Relaxed structures: Pnnm RuSb2(010) on P-3m1 ZrSe2(0001)

2 cells of RuSb2(010) on 3 of ZrSe2(0001), with [101] along [1-100]; the film is strained by +2.7% and −4.5% in the plane and +1.5% along its normal. The learned potential PET-MAD placed the film on the substrate, for up to three pairs of terminations. DFT then relaxed up to 6 Å on each side of the interface, with the rest of the substrate held and the rest of the film rigid, and the same atoms of each slab alone.

The interface (14 Ru, 28 Sb, 24 Se and 12 Zr atoms), relaxed in r2SCAN+rVV10:
78
Lattice="0 6.5747 0 -5.6939 -3.2873 0 0 0 60.48" pbc="T T F"
Se -5.692 1.095 7.259
Se -1.897 1.095 7.259
Se -3.795 4.383 7.259
Zr -3.801 -0.009 8.822
Zr -1.903 3.279 8.822
Zr -0.005 6.566 8.822
Se -1.899 -1.095 10.379
Se -3.797 2.193 10.379
Se -0.002 2.193 10.379
Se -3.796 -2.192 13.398
Se -1.898 1.096 13.398
Se 0 4.383 13.398
Zr -3.796 0 14.965
Zr 0 0 14.965
Zr -1.898 3.287 14.965
Se -1.898 -1.096 16.533
Se -3.796 2.192 16.533
Se 0 2.192 16.533
Se -3.796 -2.192 19.59
Se -1.898 1.096 19.59
Se 0 4.383 19.59
Zr -3.796 0 21.158
Zr 0 0 21.158
Zr -1.898 3.287 21.158
Se -1.898 -1.096 22.725
Se -3.796 2.192 22.725
Se 0 2.192 22.725
Se -1.868 1.278 25.813
Se -3.616 4.293 25.818
Se -0.115 4.34 25.857
Zr -3.754 -0.054 27.119
Zr -0.002 0.084 27.142
Zr -1.809 3.361 27.858
Se -3.933 2.058 28.691
Se -1.853 -0.675 28.942
Se -5.381 -1.2 29.058
Sb -2.232 3.641 30.886
Sb -4.999 1.934 31.178
Ru -4.599 -2.211 31.845
Ru -1.633 -0.555 31.842
Sb -1.192 1.855 32.794
Sb -3.916 0.066 32.932
Sb -4.049 3.52 34.242
Sb -1.183 5.17 34.256
Ru -4.546 1.126 35.208
Ru -1.719 2.782 35.183
Sb -5.076 -1.251 36.184
Sb -2.229 0.392 36.184
Sb -5.077 2.041 37.621
Sb -2.23 3.685 37.621
Ru -4.564 -2.135 38.6
Ru -1.718 -0.492 38.6
Sb -4.05 0.267 39.58
Sb -1.202 1.911 39.58
Sb -4.047 3.55 41.016
Sb -1.2 5.193 41.016
Ru -4.563 1.15 42.001
Ru -1.716 2.794 42.001
Sb -5.076 -1.251 42.979
Sb -2.229 0.392 42.979
Sb -5.077 2.041 44.417
Sb -2.23 3.685 44.417
Ru -4.564 -2.135 45.396
Ru -1.718 -0.492 45.396
Sb -4.05 0.267 46.376
Sb -1.202 1.911 46.376
Sb -4.047 3.55 47.812
Sb -1.2 5.193 47.812
Ru -4.568 1.159 48.8
Ru -1.721 2.803 48.8
Sb -5.08 -1.236 49.758
Sb -2.233 0.407 49.758
Sb -5.076 2.053 51.255
Sb -2.229 3.697 51.255
Ru -4.603 -2.061 52.1
Ru -1.756 -0.417 52.1
Sb -4.064 0.317 53.336
Sb -1.217 1.961 53.336

The strained slab of Pnnm RuSb2(010) alone (14 Ru and 28 Sb atoms), relaxed in r2SCAN+rVV10:
42
Lattice="0 6.5747 0 -5.6939 -3.2873 0 0 0 35.84" pbc="T T F"
Sb -5.051 2.01 6.671
Sb -2.204 3.654 6.671
Ru -4.502 -2.231 7.862
Ru -1.655 -0.587 7.862
Sb -4.019 0.222 8.689
Sb -1.173 1.866 8.689
Sb -4.016 3.503 10.166
Sb -1.169 5.147 10.166
Ru -4.538 1.118 11.13
Ru -1.691 2.762 11.13
Sb -5.059 -1.269 12.105
Sb -2.212 0.375 12.105
Sb -5.06 2.024 13.543
Sb -2.213 3.668 13.543
Ru -4.547 -2.153 14.522
Ru -1.7 -0.509 14.522
Sb -4.032 0.25 15.502
Sb -1.185 1.894 15.502
Sb -4.03 3.533 16.938
Sb -1.183 5.176 16.938
Ru -4.546 1.133 17.922
Ru -1.699 2.777 17.922
Sb -5.059 -1.269 18.901
Sb -2.212 0.375 18.901
Sb -5.06 2.024 20.339
Sb -2.213 3.668 20.339
Ru -4.547 -2.153 21.318
Ru -1.7 -0.509 21.318
Sb -4.032 0.25 22.298
Sb -1.185 1.894 22.298
Sb -4.03 3.533 23.734
Sb -1.183 5.176 23.734
Ru -4.55 1.142 24.722
Ru -1.704 2.785 24.722
Sb -5.062 -1.253 25.68
Sb -2.215 0.39 25.68
Sb -5.059 2.036 27.176
Sb -2.212 3.68 27.176
Ru -4.586 -2.078 28.021
Ru -1.739 -0.435 28.021
Sb -4.047 0.3 29.257
Sb -1.2 1.943 29.257
